Relaxed structures from a DFT study of these cases:
- the reaction RuCp2 → Ru(C5H5)* + C5H5* (RuCp2 = bis(cyclopentadienyl)ruthenium) on bare Cu(111)
- the reaction RuCp2 → C10H9Ru* + H* (by C-H scission; RuCp2 = bis(cyclopentadienyl)ruthenium) on bare Cu(111)
- bis(cyclopentadienyl)ruthenium adsorbed on bare Cu(111)

They can include metastable forms and reference structures, such as a clean host or a free molecule. Learned potentials proposed many of the starting structures, and made any amorphous part.

A slab (C10Cu64H10Ru), relaxed in r2SCAN+rVV10 with the first 32 atoms held:
85
Lattice="10.07 0 0 -5.035 8.7209 0 0 0 27.5" pbc="T T F"
Cu 0 1.454 6
Cu 2.518 1.454 6
Cu 5.035 1.454 6
Cu 7.552 1.454 6
Cu -1.259 3.634 6
Cu 1.259 3.634 6
Cu 3.776 3.634 6
Cu 6.294 3.634 6
Cu -2.518 5.814 6
Cu 0 5.814 6
Cu 2.518 5.814 6
Cu 5.035 5.814 6
Cu -3.776 7.994 6
Cu -1.259 7.994 6
Cu 1.259 7.994 6
Cu 3.776 7.994 6
Cu 1.259 0.727 8.056
Cu 3.776 0.727 8.056
Cu 6.294 0.727 8.056
Cu 8.811 0.727 8.056
Cu 0 2.907 8.056
Cu 2.518 2.907 8.056
Cu 5.035 2.907 8.056
Cu 7.552 2.907 8.056
Cu -1.259 5.087 8.056
Cu 1.259 5.087 8.056
Cu 3.776 5.087 8.056
Cu 6.294 5.087 8.056
Cu -2.518 7.267 8.056
Cu 0 7.267 8.056
Cu 2.518 7.267 8.056
Cu 5.035 7.267 8.056
Cu 2.508 0.006 10.096
Cu 5.028 0.005 10.102
Cu 7.544 0.005 10.102
Cu 10.064 0.006 10.096
Cu 1.251 2.183 10.096
Cu 3.767 2.184 10.096
Cu 6.286 2.187 10.1
Cu 8.805 2.184 10.096
Cu -0.008 4.367 10.103
Cu 2.511 4.366 10.103
Cu 5.029 4.365 10.099
Cu 7.543 4.365 10.099
Cu -1.266 6.545 10.102
Cu 1.251 6.545 10.121
Cu 3.768 6.545 10.103
Cu 6.286 6.548 10.095
Cu -0.009 1.459 12.139
Cu 2.508 1.459 12.14
Cu 5.024 1.466 12.135
Cu 7.545 1.466 12.135
Cu -1.274 3.634 12.132
Cu 1.25 3.629 12.124
Cu 3.774 3.632 12.133
Cu 6.285 3.64 12.144
Cu -2.535 5.818 12.132
Cu -0.023 5.814 12.146
Cu 2.523 5.812 12.147
Cu 5.035 5.818 12.133
Cu -3.786 8.001 12.14
Cu -1.278 8.006 12.124
Cu 1.249 8.014 12.144
Cu 3.776 8.005 12.125
H 0.826 4.21 14.968
C 1.032 5.27 14.985
H 3.276 5.355 14.993
C 2.331 5.878 14.991
H -1.019 6.185 14.996
C 0.053 6.317 14.994
C 2.153 7.3 15.012
C 0.747 7.572 15.012
H 2.943 8.038 15.017
H 0.288 8.55 15.025
Ru 1.259 6.442 16.804
H 0.922 4.144 18.575
C 1.077 5.212 18.594
H 3.309 5.398 18.604
C 2.341 5.875 18.61
H -1.008 6.028 18.596
C 0.055 6.21 18.605
C 2.102 7.283 18.632
C 0.688 7.49 18.629
H 2.855 8.055 18.646
H 0.187 8.445 18.64

A slab (C10Cu64H10Ru), relaxed in r2SCAN+rVV10 with the first 32 atoms held:
85
Lattice="10.07 0 0 -5.035 8.7209 0 0 0 27.5" pbc="T T F"
Cu 0 1.454 6
Cu 2.518 1.454 6
Cu 5.035 1.454 6
Cu 7.552 1.454 6
Cu -1.259 3.634 6
Cu 1.259 3.634 6
Cu 3.776 3.634 6
Cu 6.294 3.634 6
Cu -2.518 5.814 6
Cu 0 5.814 6
Cu 2.518 5.814 6
Cu 5.035 5.814 6
Cu -3.776 7.994 6
Cu -1.259 7.994 6
Cu 1.259 7.994 6
Cu 3.776 7.994 6
Cu 1.259 0.727 8.056
Cu 3.776 0.727 8.056
Cu 6.294 0.727 8.056
Cu 8.811 0.727 8.056
Cu 0 2.907 8.056
Cu 2.518 2.907 8.056
Cu 5.035 2.907 8.056
Cu 7.552 2.907 8.056
Cu -1.259 5.087 8.056
Cu 1.259 5.087 8.056
Cu 3.776 5.087 8.056
Cu 6.294 5.087 8.056
Cu -2.518 7.267 8.056
Cu 0 7.267 8.056
Cu 2.518 7.267 8.056
Cu 5.035 7.267 8.056
Cu 2.506 0.003 10.094
Cu 5.025 0.005 10.098
Cu 7.545 0.005 10.098
Cu 10.063 0.002 10.094
Cu 1.25 2.185 10.103
Cu 3.768 2.183 10.098
Cu 6.285 2.184 10.101
Cu 8.802 2.183 10.098
Cu -0.006 4.366 10.114
Cu 2.506 4.365 10.111
Cu 5.028 4.365 10.098
Cu 7.542 4.365 10.098
Cu -1.268 6.545 10.103
Cu 1.249 6.543 10.11
Cu 3.768 6.545 10.102
Cu 6.284 6.547 10.094
Cu -0.014 1.449 12.13
Cu 2.511 1.45 12.132
Cu 5.025 1.459 12.143
Cu 7.541 1.458 12.143
Cu -1.282 3.632 12.126
Cu 3.778 3.632 12.127
Cu 6.282 3.639 12.143
Cu -2.538 5.821 12.131
Cu 2.517 5.825 12.141
Cu 5.029 5.82 12.135
Cu -3.788 7.999 12.138
Cu -1.275 8.006 12.132
Cu 1.248 8.013 12.126
Cu 3.768 8.003 12.134
Cu 1.251 3.623 12.15
Cu -0.023 5.829 12.15
H -0.916 3.94 14.929
H 1.506 2.738 14.976
C 1.325 3.803 14.979
C 0.042 4.44 14.96
C 2.327 4.827 15.027
C 0.251 5.858 14.987
C 1.664 6.096 15.033
H -0.52 6.614 14.991
H 3.395 4.668 15.05
H 2.143 7.063 15.061
Ru 1.07 4.97 16.804
H 0.132 2.82 18.542
H -1.27 5.123 18.544
H 2.755 3.44 18.633
C 0.547 3.815 18.579
C 1.936 4.143 18.627
C -0.195 5.034 18.58
C 0.735 6.117 18.629
H 0.487 7.167 18.637
C 2.052 5.566 18.659
H 2.973 6.127 18.692

A slab (C10Cu64H10Ru), relaxed in r2SCAN+rVV10 with the first 32 atoms held:
85
Lattice="10.07 0 0 -5.035 8.7209 0 0 0 27.5" pbc="T T F"
Cu 0 1.454 6
Cu 2.518 1.454 6
Cu 5.035 1.454 6
Cu 7.552 1.454 6
Cu -1.259 3.634 6
Cu 1.259 3.634 6
Cu 3.776 3.634 6
Cu 6.294 3.634 6
Cu -2.518 5.814 6
Cu 0 5.814 6
Cu 2.518 5.814 6
Cu 5.035 5.814 6
Cu -3.776 7.994 6
Cu -1.259 7.994 6
Cu 1.259 7.994 6
Cu 3.776 7.994 6
Cu 1.259 0.727 8.056
Cu 3.776 0.727 8.056
Cu 6.294 0.727 8.056
Cu 8.811 0.727 8.056
Cu 0 2.907 8.056
Cu 2.518 2.907 8.056
Cu 5.035 2.907 8.056
Cu 7.552 2.907 8.056
Cu -1.259 5.087 8.056
Cu 1.259 5.087 8.056
Cu 3.776 5.087 8.056
Cu 6.294 5.087 8.056
Cu -2.518 7.267 8.056
Cu 0 7.267 8.056
Cu 2.518 7.267 8.056
Cu 5.035 7.267 8.056
Cu 2.509 0.005 10.095
Cu 5.027 0.006 10.098
Cu 7.547 0.006 10.098
Cu 10.066 0.005 10.094
Cu 1.252 2.186 10.102
Cu 3.77 2.184 10.097
Cu 6.287 2.185 10.101
Cu 8.804 2.183 10.097
Cu -0.005 4.367 10.11
Cu 2.509 4.368 10.111
Cu 5.03 4.366 10.098
Cu 7.544 4.366 10.098
Cu -1.266 6.546 10.103
Cu 1.253 6.543 10.113
Cu 3.77 6.546 10.103
Cu 6.287 6.549 10.094
Cu -0.009 1.455 12.133
Cu 2.512 1.455 12.134
Cu 5.028 1.46 12.143
Cu 7.545 1.46 12.143
Cu -1.279 3.633 12.126
Cu 1.251 3.63 12.143
Cu 3.781 3.632 12.126
Cu 6.286 3.639 12.143
Cu -2.533 5.821 12.133
Cu -0.021 5.826 12.148
Cu 2.526 5.827 12.148
Cu 5.037 5.821 12.132
Cu -3.783 8.001 12.139
Cu -1.272 8.007 12.133
Cu 1.251 8.013 12.127
Cu 3.775 8.008 12.13
H 0.088 3.285 15.013
H 2.787 3.451 15.004
C 0.669 4.196 15.009
C 2.099 4.284 15.006
C 0.142 5.53 15.002
C 2.458 5.673 14.996
H -0.903 5.8 15.008
H 3.462 6.069 14.998
C 1.248 6.442 15
H 1.182 7.521 14.989
Ru 1.326 5.231 16.808
H 0.108 3.289 18.615
H 2.799 3.472 18.617
C 0.682 4.203 18.616
C 2.107 4.3 18.617
C 0.149 5.529 18.617
C 2.455 5.686 18.617
H -0.897 5.791 18.616
H 3.456 6.088 18.617
C 1.245 6.445 18.617
H 1.172 7.521 18.618

A slab (C10Cu64H10Ru), relaxed in r2SCAN+rVV10 with the first 32 atoms held:
85
Lattice="10.07 0 0 -5.035 8.7209 0 0 0 27.5" pbc="T T F"
Cu 0 1.454 6
Cu 2.518 1.454 6
Cu 5.035 1.454 6
Cu 7.552 1.454 6
Cu -1.259 3.634 6
Cu 1.259 3.634 6
Cu 3.776 3.634 6
Cu 6.294 3.634 6
Cu -2.518 5.814 6
Cu 0 5.814 6
Cu 2.518 5.814 6
Cu 5.035 5.814 6
Cu -3.776 7.994 6
Cu -1.259 7.994 6
Cu 1.259 7.994 6
Cu 3.776 7.994 6
Cu 1.259 0.727 8.056
Cu 3.776 0.727 8.056
Cu 6.294 0.727 8.056
Cu 8.811 0.727 8.056
Cu 0 2.907 8.056
Cu 2.518 2.907 8.056
Cu 5.035 2.907 8.056
Cu 7.552 2.907 8.056
Cu -1.259 5.087 8.056
Cu 1.259 5.087 8.056
Cu 3.776 5.087 8.056
Cu 6.294 5.087 8.056
Cu -2.518 7.267 8.056
Cu 0 7.267 8.056
Cu 2.518 7.267 8.056
Cu 5.035 7.267 8.056
Cu 2.51 0.005 10.102
Cu 5.028 0.003 10.099
Cu 7.545 0.003 10.099
Cu 10.062 0.005 10.101
Cu 1.252 2.186 10.1
Cu 3.767 2.185 10.1
Cu 6.286 2.186 10.102
Cu 8.806 2.185 10.099
Cu -0.007 4.365 10.101
Cu 2.509 4.365 10.102
Cu 5.028 4.364 10.104
Cu 7.544 4.364 10.104
Cu -1.265 6.546 10.099
Cu 1.251 6.544 10.1
Cu 3.767 6.545 10.099
Cu 6.286 6.547 10.1
Cu -0.007 1.459 12.137
Cu 2.507 1.46 12.14
Cu 5.022 1.457 12.128
Cu 7.546 1.456 12.125
Cu -1.266 3.64 12.138
Cu 1.249 3.64 12.141
Cu 3.765 3.639 12.14
Cu 6.284 3.639 12.147
Cu -2.525 5.823 12.126
Cu -0.008 5.82 12.138
Cu 2.507 5.819 12.139
Cu 5.022 5.823 12.129
Cu -3.786 8.002 12.14
Cu -1.268 8 12.138
Cu 1.249 7.998 12.138
Cu 3.767 7.999 12.139
H 7.795 1.768 14.563
H -2.39 5.493 14.606
H 5.089 1.663 14.69
H 4.974 5.375 14.678
C 5.768 1.714 15.532
C 7.195 1.767 15.465
C -3.005 5.435 15.496
C 5.638 5.372 15.534
Ru 6.456 3.568 16.453
C 7.701 1.812 16.798
C -2.524 5.416 16.84
C 5.391 1.724 16.909
C 5.235 5.315 16.902
H 8.742 1.855 17.079
H -1.49 5.457 17.142
H 4.383 1.687 17.289
H 4.219 5.265 17.261
C 6.586 1.785 17.691
C 6.414 5.343 17.709
H 6.637 1.806 18.769
H 6.445 5.315 18.788

A slab (C10Cu64H10Ru), relaxed in r2SCAN+rVV10 with the first 32 atoms held:
85
Lattice="10.07 0 0 -5.035 8.7209 0 0 0 27.5" pbc="T T F"
Cu 0 1.454 6
Cu 2.518 1.454 6
Cu 5.035 1.454 6
Cu 7.552 1.454 6
Cu -1.259 3.634 6
Cu 1.259 3.634 6
Cu 3.776 3.634 6
Cu 6.294 3.634 6
Cu -2.518 5.814 6
Cu 0 5.814 6
Cu 2.518 5.814 6
Cu 5.035 5.814 6
Cu -3.776 7.994 6
Cu -1.259 7.994 6
Cu 1.259 7.994 6
Cu 3.776 7.994 6
Cu 1.259 0.727 8.056
Cu 3.776 0.727 8.056
Cu 6.294 0.727 8.056
Cu 8.811 0.727 8.056
Cu 0 2.907 8.056
Cu 2.518 2.907 8.056
Cu 5.035 2.907 8.056
Cu 7.552 2.907 8.056
Cu -1.259 5.087 8.056
Cu 1.259 5.087 8.056
Cu 3.776 5.087 8.056
Cu 6.294 5.087 8.056
Cu -2.518 7.267 8.056
Cu 0 7.267 8.056
Cu 2.518 7.267 8.056
Cu 5.035 7.267 8.056
Cu 2.508 0.005 10.101
Cu 5.027 0.005 10.1
Cu 7.545 0.004 10.099
Cu 10.061 0.004 10.1
Cu 1.251 2.185 10.1
Cu 3.767 2.185 10.102
Cu 6.284 2.185 10.1
Cu 8.803 2.186 10.103
Cu -0.009 4.364 10.101
Cu 2.51 4.365 10.1
Cu 5.025 4.365 10.1
Cu 7.543 4.364 10.101
Cu -1.267 6.546 10.102
Cu 1.251 6.545 10.1
Cu 3.767 6.545 10.1
Cu 6.283 6.545 10.1
Cu -0.008 1.456 12.132
Cu 2.508 1.458 12.141
Cu 5.024 1.459 12.139
Cu 7.541 1.456 12.13
Cu -1.27 3.646 12.141
Cu 1.251 3.639 12.135
Cu 3.765 3.639 12.141
Cu 6.279 3.64 12.135
Cu -2.533 5.82 12.131
Cu -0.008 5.818 12.133
Cu 2.508 5.819 12.14
Cu 5.022 5.819 12.138
Cu -3.788 8 12.138
Cu -1.269 8.003 12.135
Cu 1.249 8 12.137
Cu 3.766 7.998 12.141
H 7.59 2.452 14.572
H 0.221 2.608 14.64
H -0.08 6.385 14.602
H -2.783 6.237 14.659
C 8.203 2.524 15.462
C -0.44 2.607 15.497
C -2.122 6.212 15.518
C -0.696 6.292 15.488
Ru -1.284 4.402 16.421
C 7.725 2.538 16.806
C -0.222 6.259 16.833
C -0.037 2.672 16.865
C -2.531 6.128 16.883
H 6.691 2.484 17.11
H 0.811 6.305 17.141
H 0.979 2.738 17.223
H 6.522 6.061 17.236
C -1.214 2.628 17.674
C -1.357 6.158 17.696
H -1.243 2.658 18.752
H -1.33 6.112 18.774

A slab (C10Cu64H10Ru), relaxed in r2SCAN+rVV10 with the first 32 atoms held:
85
Lattice="10.07 0 0 -5.035 8.7209 0 0 0 27.5" pbc="T T F"
Cu 0 1.454 6
Cu 2.518 1.454 6
Cu 5.035 1.454 6
Cu 7.552 1.454 6
Cu -1.259 3.634 6
Cu 1.259 3.634 6
Cu 3.776 3.634 6
Cu 6.294 3.634 6
Cu -2.518 5.814 6
Cu 0 5.814 6
Cu 2.518 5.814 6
Cu 5.035 5.814 6
Cu -3.776 7.994 6
Cu -1.259 7.994 6
Cu 1.259 7.994 6
Cu 3.776 7.994 6
Cu 1.259 0.727 8.056
Cu 3.776 0.727 8.056
Cu 6.294 0.727 8.056
Cu 8.811 0.727 8.056
Cu 0 2.907 8.056
Cu 2.518 2.907 8.056
Cu 5.035 2.907 8.056
Cu 7.552 2.907 8.056
Cu -1.259 5.087 8.056
Cu 1.259 5.087 8.056
Cu 3.776 5.087 8.056
Cu 6.294 5.087 8.056
Cu -2.518 7.267 8.056
Cu 0 7.267 8.056
Cu 2.518 7.267 8.056
Cu 5.035 7.267 8.056
Cu 2.509 0.002 10.101
Cu 5.026 0.002 10.1
Cu 7.544 0.003 10.101
Cu 10.06 0.003 10.101
Cu 1.249 2.183 10.1
Cu 3.768 2.185 10.101
Cu 6.285 2.184 10.102
Cu 8.802 2.185 10.101
Cu -0.01 4.365 10.099
Cu 2.509 4.365 10.1
Cu 5.026 4.365 10.101
Cu 7.545 4.365 10.1
Cu -1.268 6.543 10.101
Cu 1.25 6.543 10.1
Cu 3.767 6.545 10.102
Cu 6.285 6.543 10.1
Cu -0.013 1.458 12.138
Cu 2.509 1.459 12.131
Cu 5.021 1.454 12.133
Cu 7.543 1.458 12.137
Cu -1.269 3.639 12.14
Cu 1.246 3.642 12.13
Cu 3.762 3.64 12.138
Cu 6.285 3.642 12.132
Cu -2.529 5.819 12.14
Cu -0.011 5.818 12.141
Cu 2.506 5.818 12.141
Cu 5.023 5.821 12.138
Cu -3.789 7.997 12.134
Cu -1.268 7.995 12.137
Cu 1.249 7.995 12.135
Cu 3.764 7.998 12.141
H 5.904 1.186 14.605
H 5.055 3.757 14.64
H 1.481 2.551 14.671
H -2.703 8.706 14.666
C 2.181 0.605 15.541
C 5.676 1.772 15.486
C 1.732 1.962 15.544
C 5.229 3.13 15.505
Ru 3.718 1.866 16.455
C 5.794 1.327 16.837
C 2.381 0.203 16.896
C 1.652 2.398 16.9
C 5.07 3.524 16.868
H 6.118 0.348 17.155
H 1.338 3.375 17.233
H 4.749 4.495 17.212
H -2.321 7.952 17.224
C 2.052 1.311 17.736
C 5.421 2.41 17.691
H 2.095 1.323 18.814
H 5.409 2.392 18.77

A slab (C10Cu64H10Ru), relaxed in r2SCAN+rVV10 with the first 32 atoms held:
85
Lattice="10.07 0 0 -5.035 8.7209 0 0 0 27.5" pbc="T T F"
Cu 0 1.454 6
Cu 2.518 1.454 6
Cu 5.035 1.454 6
Cu 7.552 1.454 6
Cu -1.259 3.634 6
Cu 1.259 3.634 6
Cu 3.776 3.634 6
Cu 6.294 3.634 6
Cu -2.518 5.814 6
Cu 0 5.814 6
Cu 2.518 5.814 6
Cu 5.035 5.814 6
Cu -3.776 7.994 6
Cu -1.259 7.994 6
Cu 1.259 7.994 6
Cu 3.776 7.994 6
Cu 1.259 0.727 8.056
Cu 3.776 0.727 8.056
Cu 6.294 0.727 8.056
Cu 8.811 0.727 8.056
Cu 0 2.907 8.056
Cu 2.518 2.907 8.056
Cu 5.035 2.907 8.056
Cu 7.552 2.907 8.056
Cu -1.259 5.087 8.056
Cu 1.259 5.087 8.056
Cu 3.776 5.087 8.056
Cu 6.294 5.087 8.056
Cu -2.518 7.267 8.056
Cu 0 7.267 8.056
Cu 2.518 7.267 8.056
Cu 5.035 7.267 8.056
Cu -0.008 0.022 10.115
Cu 2.507 0.003 10.09
Cu 5.031 0.017 10.112
Cu 7.545 0.025 10.13
Cu 1.251 2.187 10.079
Cu 3.781 2.186 10.107
Cu 6.298 2.18 10.115
Cu 8.783 2.171 10.124
Cu 7.55 4.347 10.13
Cu -0.006 4.366 10.076
Cu 2.492 4.356 10.108
Cu 5.041 4.355 10.11
Cu -1.268 6.541 10.086
Cu 1.256 6.544 10.087
Cu 3.77 6.543 10.084
Cu 6.282 6.543 10.088
Cu 2.517 1.448 12.108
Cu -1.23 3.662 12.14
Cu 3.735 3.661 12.121
Cu -2.53 5.824 12.117
Cu -0.013 5.839 12.119
Cu 2.509 5.818 12.127
Cu 5.027 5.819 12.127
Cu -3.781 7.994 12.123
Cu -1.277 7.993 12.115
Cu 1.249 7.956 12.115
Cu 3.774 7.987 12.116
Cu 0.002 1.462 12.165
Cu 5.013 1.483 12.162
Cu 1.253 3.642 12.183
Cu 6.264 3.625 12.191
Cu 7.529 1.428 12.324
H -0.011 2.934 13.105
C 6.42 2.11 13.857
H 5.071 0.368 14.409
H 0.266 0.705 14.542
H 7.607 3.934 14.488
C 5.58 1.274 14.713
H 3.619 7.322 14.688
C 6.912 3.149 14.757
C 9.662 0.489 15.361
C 3.739 8.092 15.439
Ru 7.58 1.229 15.555
C 5.536 1.813 16.029
C 6.364 2.97 16.057
C -0.539 1.25 16.554
C 3.058 8.159 16.688
H -0.001 2.155 16.79
H 4.988 1.399 16.863
H 6.557 3.595 16.916
H 2.32 7.459 17.046
C 8.558 0.602 17.378
H 8.229 0.935 18.351

A slab (C10Cu64H10Ru), relaxed in r2SCAN+rVV10 with the first 32 atoms held:
85
Lattice="10.07 0 0 -5.035 8.7209 0 0 0 27.5" pbc="T T F"
Cu 0 1.454 6
Cu 2.518 1.454 6
Cu 5.035 1.454 6
Cu 7.552 1.454 6
Cu -1.259 3.634 6
Cu 1.259 3.634 6
Cu 3.776 3.634 6
Cu 6.294 3.634 6
Cu -2.518 5.814 6
Cu 0 5.814 6
Cu 2.518 5.814 6
Cu 5.035 5.814 6
Cu -3.776 7.994 6
Cu -1.259 7.994 6
Cu 1.259 7.994 6
Cu 3.776 7.994 6
Cu 1.259 0.727 8.056
Cu 3.776 0.727 8.056
Cu 6.294 0.727 8.056
Cu 8.811 0.727 8.056
Cu 0 2.907 8.056
Cu 2.518 2.907 8.056
Cu 5.035 2.907 8.056
Cu 7.552 2.907 8.056
Cu -1.259 5.087 8.056
Cu 1.259 5.087 8.056
Cu 3.776 5.087 8.056
Cu 6.294 5.087 8.056
Cu -2.518 7.267 8.056
Cu 0 7.267 8.056
Cu 2.518 7.267 8.056
Cu 5.035 7.267 8.056
Cu 3.769 2.151 10.027
Cu -0.003 0.031 10.123
Cu 2.507 0.003 10.098
Cu 5.026 0.001 10.092
Cu 7.548 0.022 10.113
Cu 1.243 2.192 10.148
Cu 6.295 2.189 10.13
Cu -2.511 4.353 10.13
Cu -0.006 4.351 10.133
Cu 2.498 4.371 10.07
Cu 5.055 4.375 10.071
Cu -1.267 6.537 10.093
Cu 1.259 6.547 10.078
Cu 3.776 6.55 10.107
Cu 6.277 6.545 10.095
Cu 8.806 2.186 10.18
Cu 3.793 3.549 11.949
Cu 2.539 1.442 12.145
Cu 4.992 1.435 12.127
Cu -2.535 5.85 12.12
Cu -0.005 5.853 12.117
Cu 2.491 5.865 12.149
Cu -3.762 7.989 12.118
Cu -1.272 7.992 12.146
Cu 1.217 7.996 12.1
Cu 3.776 7.987 12.117
Cu 7.489 1.431 12.21
Cu -1.249 3.697 12.211
Cu 1.344 3.688 12.226
Cu 6.238 3.665 12.195
Cu 5.021 5.817 12.208
Cu 0.041 1.453 12.251
Ru 3.603 4.61 14.037
C 7.709 2.788 14.34
C -1.049 3.341 14.35
C 9.213 1.042 14.404
C 7.817 1.369 14.36
C -0.118 2.249 14.397
H 6.788 3.349 14.464
H 9.62 0.058 14.597
H 7.005 0.692 14.595
H 0.942 2.344 14.595
H -0.817 4.372 14.583
H 2.668 7.105 15.196
C 3.061 6.137 15.463
H 5.283 6.464 15.509
C 4.443 5.799 15.631
H 1.21 4.891 15.665
C 2.285 4.959 15.711
C 3.185 3.897 16.039
C 4.515 4.416 15.991
H 5.417 3.86 16.196
H 2.911 2.88 16.276

A slab (C10Cu64H10Ru), relaxed in r2SCAN+rVV10 with the first 32 atoms held:
85
Lattice="10.07 0 0 -5.035 8.7209 0 0 0 27.5" pbc="T T F"
Cu 0 1.454 6
Cu 2.518 1.454 6
Cu 5.035 1.454 6
Cu 7.553 1.454 6
Cu -1.259 3.634 6
Cu 1.259 3.634 6
Cu 3.776 3.634 6
Cu 6.294 3.634 6
Cu -2.517 5.814 6
Cu 0 5.814 6
Cu 2.517 5.814 6
Cu 5.035 5.814 6
Cu -3.776 7.994 6
Cu -1.259 7.994 6
Cu 1.259 7.994 6
Cu 3.776 7.994 6
Cu 1.259 0.727 8.055
Cu 3.776 0.727 8.055
Cu 6.294 0.727 8.055
Cu 8.811 0.727 8.055
Cu 0 2.907 8.055
Cu 2.517 2.907 8.055
Cu 5.035 2.907 8.055
Cu 7.552 2.907 8.055
Cu -1.259 5.087 8.055
Cu 1.259 5.087 8.055
Cu 3.776 5.087 8.055
Cu 6.294 5.087 8.055
Cu -2.518 7.267 8.055
Cu 0 7.267 8.055
Cu 2.518 7.267 8.055
Cu 5.035 7.267 8.055
Cu -0.003 0.004 10.09
Cu 2.516 0.001 10.095
Cu 5.033 0.008 10.091
Cu 7.546 0.023 10.106
Cu 1.254 2.181 10.09
Cu 3.774 2.18 10.083
Cu 8.784 2.196 10.147
Cu -0.023 4.354 10.107
Cu 2.515 4.363 10.078
Cu 5.038 4.358 10.117
Cu -3.777 6.543 10.083
Cu -1.266 6.539 10.091
Cu 1.28 6.528 10.094
Cu 3.773 6.541 10.078
Cu 6.297 2.201 10.158
Cu 7.536 4.347 10.158
Cu 0.007 1.45 12.116
Cu 2.497 1.442 12.141
Cu 4.981 1.427 12.127
Cu 1.261 3.634 12.088
Cu 3.719 3.583 12.128
Cu 0.02 5.842 12.099
Cu -2.521 5.874 12.128
Cu 5.051 5.889 12.127
Cu -3.776 8.018 12.14
Cu -1.264 7.997 12.14
Cu 1.244 7.963 12.097
Cu 3.778 7.993 12.086
Cu 7.514 1.401 12.224
Cu -1.233 3.693 12.226
Cu 2.559 5.79 12.177
Cu 6.189 3.694 12.286
C 6.9 1.941 14.324
C 6.718 3.382 14.269
C -2.016 3.952 14.329
Ru 4.583 4.623 14.257
C 8.278 1.659 14.383
C -1.078 2.905 14.385
H 2.01 6.145 14.37
H 6.1 1.238 14.52
H -1.813 4.997 14.525
H 8.72 0.694 14.583
H -0.021 3.009 14.586
C 2.802 5.678 14.944
H 5.998 3.789 15.054
H 2.054 3.582 15.247
H 4.283 7.344 15.233
C 3.977 6.332 15.446
C 2.796 4.337 15.454
C 3.934 4.179 16.294
C 4.665 5.415 16.29
H 4.204 3.281 16.829
H 5.585 5.613 16.821
